Relaxed surfaces of Zr3HfTiTcSe12 (P1)

Miller indices refer to the conventional cell with roughly a = 7.4 Å, b = 11.1 Å, c = 7.2 Å, alpha = 59.0°, beta = 75.0°, gamma = 59.9°. A slab's termination, or an adsorbate's site, needn't be the most stable one. Unless it was free, the lattice is the bulk crystal's, which may come from another functional.

A (001) slab (4 Hf, 48 Se, 4 Tc, 4 Ti and 12 Zr atoms), relaxed in r2SCAN+rVV10 with the first 24 atoms held:
72
Lattice="9.7627 0 0 2.8242 14.5567 0 0 0 24.3505" pbc="T T F"
Se 9.191 2.011 10.623
Se 9.92 5.639 10.628
Se 3.447 6.891 10.635
Se 10.603 9.289 10.623
Se 11.332 12.917 10.628
Se 4.86 14.17 10.635
Se 5.606 0.822 10.684
Se 2.742 3.251 10.66
Se 6.309 4.432 10.692
Se 7.018 8.101 10.684
Se 4.154 10.53 10.66
Se 7.721 11.711 10.692
Se 7.759 0.399 13.658
Se 1.524 1.584 13.703
Se 4.829 2.85 13.716
Se 8.45 4.038 13.661
Se 2.239 5.256 13.723
Se 5.542 6.494 13.719
Se 9.171 7.677 13.658
Se 2.936 8.863 13.703
Se 6.242 10.128 13.716
Se 9.862 11.317 13.661
Se 3.651 12.534 13.723
Se 6.954 13.773 13.719
Se 4.946 2.826 7.5
Se 8.48 4.01 7.542
Se 5.636 6.465 7.5
Se 6.358 10.104 7.5
Se 9.892 11.289 7.542
Se 7.048 13.744 7.5
Se 7.781 0.403 7.564
Se 1.316 1.644 7.565
Se 2.015 5.276 7.562
Se 9.193 7.681 7.564
Se 2.728 8.923 7.565
Se 3.427 12.554 7.562
Ti 0.025 0.011 9.103
Zr 3.475 1.226 9.065
Hf 7.049 2.422 9.12
Tc 0.739 3.64 9.103
Zr 4.163 4.856 9.065
Zr 7.758 6.044 9.124
Ti 1.437 7.289 9.103
Zr 4.887 8.505 9.065
Hf 8.461 9.7 9.12
Tc 2.151 10.918 9.103
Zr 5.575 12.134 9.065
Zr 9.171 13.322 9.124
Tc 3.548 1.215 15.243
Zr 6.976 2.429 15.227
Ti 4.243 4.866 15.249
Zr 7.699 6.078 15.227
Tc 4.96 8.493 15.243
Zr 8.388 9.708 15.227
Ti 5.656 12.144 15.249
Zr 9.111 13.356 15.227
Zr 0.808 3.617 15.287
Hf 1.511 7.274 15.285
Zr 2.22 10.895 15.287
Hf 2.923 14.552 15.285
Se 5.548 0.825 16.82
Se 2.971 3.21 16.782
Se 6.257 4.466 16.794
Se 9.832 5.674 16.847
Se 3.654 6.864 16.777
Se 6.96 8.104 16.82
Se 4.384 10.489 16.782
Se 7.669 11.745 16.794
Se 11.245 12.952 16.847
Se 5.067 14.142 16.777
Se 9.122 2.005 16.851
Se 10.535 9.283 16.851
